Relaxed structures: Fd-3m Ge(110) on P63mc InN(11-20)

3 cells of Ge(110) on 2 of InN(11-20), with [001] along [0001]; the film is strained by +2.2% and +1.1% in the plane and −0.7% along its normal. The learned potential PET-MAD placed the film on the substrate, for up to three pairs of terminations. DFT then relaxed up to 6 Å on each side of the interface, with the rest of the substrate held and the rest of the film rigid, and the same atoms of each slab alone.

The interface (Ge66H6In52N52), relaxed in r2SCAN+rVV10:
176
Lattice="5.723 0 0 0 12.2644 0 0 0 57.6" pbc="T T F"
N 0.712 1.997 6.667
N 3.573 4.13 6.67
N 0.712 8.13 6.667
N 3.573 10.263 6.67
In 2.737 2.245 6.916
In 5.599 3.882 6.92
In 2.737 8.377 6.916
In 5.599 10.014 6.92
In 0.01 0.993 8.42
In 2.872 5.137 8.422
In 0.01 7.125 8.42
In 2.872 11.269 8.422
N 3.57 1.031 8.464
N 0.709 5.1 8.465
N 3.57 7.163 8.464
N 0.709 11.232 8.465
N 0.695 2.032 10.221
N 3.556 4.099 10.222
N 0.695 8.164 10.221
N 3.556 10.231 10.222
In 2.865 2.053 10.258
In 0.003 4.077 10.259
In 2.865 8.185 10.258
In 0.003 10.209 10.259
In 0.011 1.022 12
N 3.566 1.022 12
N 0.705 5.11 12
In 2.872 5.11 12
In 0.011 7.154 12
N 3.566 7.154 12
N 0.705 11.242 12
In 2.872 11.242 12
N 0.705 2.044 13.771
In 2.872 2.044 13.771
In 0.011 4.088 13.771
N 3.566 4.088 13.771
N 0.705 8.176 13.771
In 2.872 8.176 13.771
In 0.011 10.22 13.771
N 3.566 10.22 13.771
In 0.011 1.022 15.541
N 3.566 1.022 15.541
N 0.705 5.11 15.541
In 2.872 5.11 15.541
In 0.011 7.154 15.541
N 3.566 7.154 15.541
N 0.705 11.242 15.541
In 2.872 11.242 15.541
N 0.705 2.044 17.311
In 2.872 2.044 17.311
In 0.011 4.088 17.311
N 3.566 4.088 17.311
N 0.705 8.176 17.311
In 2.872 8.176 17.311
In 0.011 10.22 17.311
N 3.566 10.22 17.311
In 0.011 1.022 19.081
N 3.566 1.022 19.081
N 0.705 5.11 19.081
In 2.872 5.11 19.081
In 0.011 7.154 19.081
N 3.566 7.154 19.081
N 0.705 11.242 19.081
In 2.872 11.242 19.081
N 0.705 2.044 20.851
In 2.872 2.044 20.851
In 0.011 4.088 20.851
N 3.566 4.088 20.851
N 0.705 8.176 20.851
In 2.872 8.176 20.851
In 0.011 10.22 20.851
N 3.566 10.22 20.851
In 0.011 1.022 22.622
N 3.566 1.022 22.622
N 0.705 5.11 22.622
In 2.872 5.11 22.622
In 0.011 7.154 22.622
N 3.566 7.154 22.622
N 0.705 11.242 22.622
In 2.872 11.242 22.622
In 2.841 8.263 24.271
In 2.846 2.005 24.362
N 3.542 4.04 24.386
In 5.705 4.043 24.357
N 0.686 8.259 24.375
In 5.712 10.306 24.421
N 0.683 2.001 24.468
N 3.536 10.289 24.5
N 3.57 7.074 25.939
N 0.634 5.149 26.081
In 2.772 5.088 26.072
In 5.711 7.165 26.067
N 3.587 1.026 26.151
In 0.029 1.084 26.333
N 0.658 11.259 26.258
In 2.828 11.275 26.314
In 2.838 8.151 27.51
In 2.933 2.203 27.778
N 0.671 8.093 27.924
N 0.662 2.402 28.02
N 3.421 4.335 28.015
In 5.607 4.479 27.99
In 5.684 10.209 28.022
N 3.522 10.045 28.141
Ge 2.376 4.892 29.561
Ge 1.322 7.353 29.635
Ge 1.062 2.651 29.925
Ge 2.757 9.622 29.944
Ge 2.77 0.887 29.997
Ge 1.103 11.39 30.022
Ge 3.968 5.163 31.577
Ge 5.518 7.168 31.662
Ge 5.322 3.091 31.825
Ge 4.214 9.267 31.854
Ge 4.058 1.001 32.015
Ge 5.534 11.311 32.034
Ge 2.657 5.154 33.722
Ge 1.195 7.16 33.74
Ge 1.173 3.142 33.759
Ge 2.651 9.18 33.781
Ge 2.557 1.083 33.891
Ge 1.293 11.25 33.911
Ge 4.076 1.053 35.789
Ge 5.485 3.098 35.789
Ge 4.076 5.141 35.789
Ge 5.485 7.186 35.789
Ge 4.076 9.229 35.789
Ge 5.485 11.274 35.789
Ge 2.624 1.054 37.775
Ge 1.214 3.097 37.775
Ge 2.624 5.142 37.775
Ge 1.214 7.185 37.775
Ge 2.624 9.23 37.775
Ge 1.214 11.273 37.775
Ge 4.076 1.053 39.761
Ge 5.485 3.098 39.761
Ge 4.076 5.141 39.761
Ge 5.485 7.186 39.761
Ge 4.076 9.229 39.761
Ge 5.485 11.274 39.761
Ge 2.624 1.054 41.747
Ge 1.214 3.097 41.746
Ge 2.624 5.142 41.747
Ge 1.214 7.185 41.746
Ge 2.624 9.23 41.747
Ge 1.214 11.273 41.746
Ge 4.076 1.053 43.732
Ge 5.485 3.098 43.732
Ge 4.076 5.141 43.732
Ge 5.485 7.186 43.732
Ge 4.076 9.229 43.732
Ge 5.485 11.274 43.732
Ge 2.626 1.056 45.718
Ge 1.215 3.101 45.717
Ge 2.626 5.145 45.718
Ge 1.215 7.189 45.717
Ge 2.626 9.233 45.718
Ge 1.215 11.277 45.717
Ge 4.082 1.059 47.701
Ge 5.484 3.103 47.702
Ge 4.082 5.147 47.701
Ge 5.484 7.191 47.702
Ge 4.082 9.235 47.701
Ge 5.484 11.279 47.702
Ge 2.602 1.064 49.643
Ge 1.245 3.108 49.642
Ge 2.602 5.152 49.643
Ge 1.245 7.196 49.642
Ge 2.602 9.241 49.643
Ge 1.245 11.284 49.642
H 3.476 1.06 50.912
H 0.374 3.106 50.914
H 3.476 5.148 50.912
H 0.374 7.194 50.914
H 3.476 9.236 50.912
H 0.374 11.282 50.914

The strained slab of Fd-3m Ge(110) alone (Ge66H6), relaxed in r2SCAN+rVV10:
72
Lattice="5.723 0 0 0 12.2644 0 0 0 34.56" pbc="T T F"
Ge 0.954 3.1 6.625
Ge 0.954 7.188 6.626
Ge 0.954 11.277 6.625
Ge 2.151 1.057 7.376
Ge 2.151 5.145 7.376
Ge 2.151 9.233 7.376
Ge 5.46 3.098 8.835
Ge 5.46 7.187 8.835
Ge 5.46 11.275 8.835
Ge 4.055 1.054 8.868
Ge 4.056 5.143 8.867
Ge 4.055 9.231 8.868
Ge 2.558 1.052 10.865
Ge 1.142 3.096 10.856
Ge 2.558 5.141 10.865
Ge 1.142 7.184 10.855
Ge 2.558 9.229 10.865
Ge 1.142 11.273 10.856
Ge 4.018 1.049 12.857
Ge 5.427 3.094 12.857
Ge 4.018 5.137 12.857
Ge 5.427 7.182 12.857
Ge 4.018 9.225 12.857
Ge 5.427 11.27 12.857
Ge 2.566 1.05 14.843
Ge 1.157 3.093 14.842
Ge 2.566 5.138 14.843
Ge 1.157 7.181 14.842
Ge 2.566 9.226 14.843
Ge 1.157 11.269 14.842
Ge 4.018 1.049 16.828
Ge 5.427 3.094 16.828
Ge 4.018 5.137 16.828
Ge 5.427 7.182 16.828
Ge 4.018 9.225 16.828
Ge 5.427 11.27 16.828
Ge 2.566 1.05 18.814
Ge 1.157 3.093 18.814
Ge 2.566 5.138 18.814
Ge 1.157 7.181 18.814
Ge 2.566 9.226 18.814
Ge 1.157 11.269 18.814
Ge 4.018 1.049 20.8
Ge 5.427 3.094 20.8
Ge 4.018 5.137 20.8
Ge 5.427 7.182 20.8
Ge 4.018 9.225 20.8
Ge 5.427 11.27 20.8
Ge 2.568 1.052 22.785
Ge 1.157 3.097 22.784
Ge 2.568 5.141 22.785
Ge 1.157 7.185 22.784
Ge 2.568 9.229 22.785
Ge 1.157 11.273 22.784
Ge 4.024 1.055 24.768
Ge 5.427 3.099 24.77
Ge 4.024 5.143 24.768
Ge 5.427 7.187 24.77
Ge 4.024 9.231 24.768
Ge 5.427 11.275 24.77
Ge 2.544 1.06 26.711
Ge 1.187 3.104 26.71
Ge 2.544 5.149 26.711
Ge 1.187 7.192 26.71
Ge 2.544 9.237 26.711
Ge 1.187 11.28 26.71
H 3.418 1.056 27.98
H 0.316 3.102 27.982
H 3.418 5.144 27.98
H 0.316 7.19 27.982
H 3.418 9.232 27.98
H 0.316 11.278 27.982
